Relaxed point defects in IrAgPt2Se6 (P-31m)

Each is one defect in a periodic cell, named by the atoms that it adds and removes. Nearby atoms may have rearranged, and its site needn't be the most stable one. Unless it was free, the lattice is the bulk crystal's, which may come from another functional.

One Ag vacancy (Ag5Ir6Pt12Se36), relaxed in r2SCAN+rVV10:
59
Lattice="0 11.2468 0 9.74 -5.6234 0 -9.74 16.8701 -12.0769" pbc="T T T"
Ir -3.247 16.87 -12.069
Ir 0 11.247 -12.027
Pt -3.23 13.121 -12.046
Pt -6.502 15.01 -12.046
Pt -0.008 14.981 -12.046
Pt -6.502 18.73 -12.046
Pt -0.008 18.76 -12.046
Pt -3.23 20.619 -12.046
Ir -6.493 22.494 -11.997
Se -1.073 13.106 -10.752
Se -4.335 14.984 -10.779
Se -7.593 16.87 -10.752
Se -1.069 16.87 -10.779
Se -4.335 18.756 -10.779
Se -7.597 20.582 -10.751
Se -1.073 20.635 -10.752
Se -4.286 22.494 -10.751
Se -7.597 24.405 -10.751
Ag -3.247 16.87 -9.062
Ag -6.493 22.494 -9.053
Se 1.073 9.388 -7.363
Se -2.147 11.247 -7.363
Se 1.073 13.106 -7.363
Se -2.143 14.958 -7.364
Se -5.454 16.87 -7.364
Se -2.143 18.782 -7.364
Se -5.405 13.133 -7.336
Se 1.069 16.87 -7.336
Se -5.405 20.608 -7.336
Pt 0.008 7.513 -6.069
Pt -3.238 9.387 -6.069
Pt 3.23 9.373 -6.069
Ir 0 11.247 -6.089
Pt -3.238 13.107 -6.069
Pt 3.23 13.121 -6.069
Pt 0.008 14.981 -6.069
Ir -3.247 16.87 -6.119
Ir 3.247 5.623 -6.047
Se 5.414 1.87 -4.8
Se 2.154 3.73 -4.772
Se -1.088 5.623 -4.8
Se 5.433 5.623 -4.772
Se 2.154 7.517 -4.772
Se -1.087 9.364 -4.785
Se 5.414 9.377 -4.8
Se 2.174 11.247 -4.785
Se -1.087 13.129 -4.785
Ag 6.493 0 -3.029
Ag 3.247 5.623 -3.009
Ag 0 11.247 -3.019
Se 7.586 -1.893 -1.266
Se 4.307 0 -1.266
Se 1.087 1.882 -1.254
Se 7.586 1.893 -1.266
Se 7.566 5.623 -1.254
Se 1.087 9.364 -1.254
Se 4.326 3.754 -1.238
Se 1.088 5.623 -1.238
Se 4.326 7.493 -1.238
